Relaxed structures from a DFT study of C2H2 adsorbed on Si-terminated C54-TiSi2(111)

They can include metastable forms and reference structures, such as a clean host or a free molecule. Learned potentials proposed many of the starting structures, and made any amorphous part.

A slab (C2H2Si48Ti24), relaxed in rev-vdW-DF2 with the first 30 atoms held:
76
Lattice="11.8869 0 0 -3.2621 11.4608 0 0 0 22.5" pbc="T T F"
Si 0.07 2.651 6
Si 6.014 2.651 6
Si 2.945 6.471 6
Si 8.889 6.471 6
Si -0.123 10.292 6
Si 5.82 10.292 6
Si 3.042 1.896 6.934
Si 8.986 1.896 6.934
Si -0.026 5.716 6.934
Si 5.917 5.716 6.934
Si 2.849 9.536 6.934
Si 8.792 9.536 6.934
Ti 5.072 0.384 7.256
Ti 11.016 0.384 7.256
Ti 2.004 4.204 7.256
Ti 7.947 4.204 7.256
Ti -1.065 8.024 7.256
Ti 4.879 8.024 7.256
Ti -0.968 3.448 8.19
Ti 4.975 3.448 8.19
Ti 1.907 7.269 8.19
Ti 7.85 7.269 8.19
Ti -1.162 11.089 8.19
Ti 4.782 11.089 8.19
Si 1.062 1.936 8.512
Si 7.005 1.936 8.512
Si 3.937 5.757 8.512
Si 9.88 5.757 8.512
Si 0.868 9.577 8.512
Si 6.812 9.577 8.512
Si 0.915 5.03 9.442
Si 4.007 1.211 9.461
Si 9.933 1.208 9.454
Si 6.87 5.024 9.465
Si 3.808 8.846 9.458
Si -2.147 8.851 9.454
Si 8.876 3.455 9.724
Si -0.15 7.278 9.729
Si 5.796 7.268 9.734
Si 2.737 11.093 9.736
Si 8.657 11.097 9.716
Si 2.916 3.452 9.775
Si 5.93 2.693 10.488
Si 2.81 6.494 10.533
Si 8.767 6.53 10.543
Si -0.231 10.329 10.538
Si 5.691 10.344 10.547
Si -0.033 2.744 10.609
Ti 1.99 1.17 11.068
Ti -1.085 5.027 11.09
Ti 1.803 8.816 11.119
Ti 7.733 8.825 11.124
Ti 7.949 1.198 11.161
Ti 4.868 4.973 11.155
Ti 4.934 0.442 11.9
Ti 10.879 0.42 11.903
Ti 1.823 4.277 11.922
Ti 7.858 4.26 11.897
Ti -1.209 8.088 11.893
Ti 4.749 8.082 11.896
Si 9.92 2.783 12.248
Si -2.304 10.371 12.211
Si 0.728 6.57 12.281
Si 6.695 6.551 12.255
Si 3.623 10.382 12.254
Si 3.641 2.612 12.564
Si 6.047 2.703 12.82
Si 9.04 6.427 12.903
Si 3.064 6.464 12.879
Si 0.029 10.233 12.902
Si 5.962 10.236 12.914
Si 0.401 2.243 13.003
C 2.749 3.443 13.999
C 1.366 3.357 14.125
H 3.316 4.06 14.707
H 0.845 3.945 14.892

A slab (C2H2Si48Ti24), relaxed in rev-vdW-DF2 with the first 30 atoms held:
76
Lattice="11.8869 0 0 -3.2621 11.4608 0 0 0 22.5" pbc="T T F"
Si 0.07 2.651 6
Si 6.014 2.651 6
Si 2.945 6.471 6
Si 8.889 6.471 6
Si -0.123 10.292 6
Si 5.82 10.292 6
Si 3.042 1.896 6.934
Si 8.986 1.896 6.934
Si -0.026 5.716 6.934
Si 5.917 5.716 6.934
Si 2.849 9.536 6.934
Si 8.792 9.536 6.934
Ti 5.072 0.384 7.256
Ti 11.016 0.384 7.256
Ti 2.004 4.204 7.256
Ti 7.947 4.204 7.256
Ti -1.065 8.024 7.256
Ti 4.879 8.024 7.256
Ti -0.968 3.448 8.19
Ti 4.975 3.448 8.19
Ti 1.907 7.269 8.19
Ti 7.85 7.269 8.19
Ti -1.162 11.089 8.19
Ti 4.782 11.089 8.19
Si 1.062 1.936 8.512
Si 7.005 1.936 8.512
Si 3.937 5.757 8.512
Si 9.88 5.757 8.512
Si 0.868 9.577 8.512
Si 6.812 9.577 8.512
Si 0.926 5.044 9.448
Si 6.885 5.034 9.448
Si 3.997 1.215 9.463
Si 9.937 1.204 9.46
Si 3.794 8.847 9.452
Si -2.144 8.852 9.457
Si 8.877 3.458 9.731
Si -0.15 7.277 9.718
Si 5.787 7.272 9.74
Si 2.729 11.097 9.728
Si 8.665 11.086 9.729
Si 2.905 3.464 9.767
Si -0.038 2.715 10.518
Si 5.943 2.7 10.498
Si 8.779 6.52 10.537
Si -0.245 10.345 10.532
Si 5.692 10.326 10.539
Si 2.82 6.521 10.626
Ti 1.991 1.176 11.114
Ti 7.933 1.17 11.133
Ti -1.063 5.011 11.141
Ti 4.898 4.979 11.097
Ti 1.785 8.841 11.083
Ti 7.743 8.818 11.134
Ti 10.859 0.429 11.896
Ti 4.938 0.47 11.894
Ti 7.817 4.29 11.875
Ti 4.698 8.046 11.925
Ti -1.178 8.082 11.893
Ti 1.824 4.284 11.973
Si 0.867 6.616 12.225
Si -2.32 10.383 12.244
Si 3.604 10.372 12.24
Si 9.723 2.741 12.262
Si 6.668 6.561 12.28
Si 3.769 2.732 12.456
Si 6.147 2.636 12.844
Si 0.15 2.564 12.864
Si 9.011 6.458 12.893
Si 5.929 10.221 12.9
Si 0.011 10.286 12.891
Si 3.314 6.222 13.081
C 2.913 3.475 13.967
C 2.75 4.83 14.19
H 2.462 2.764 14.673
H 2.102 5.146 15.022
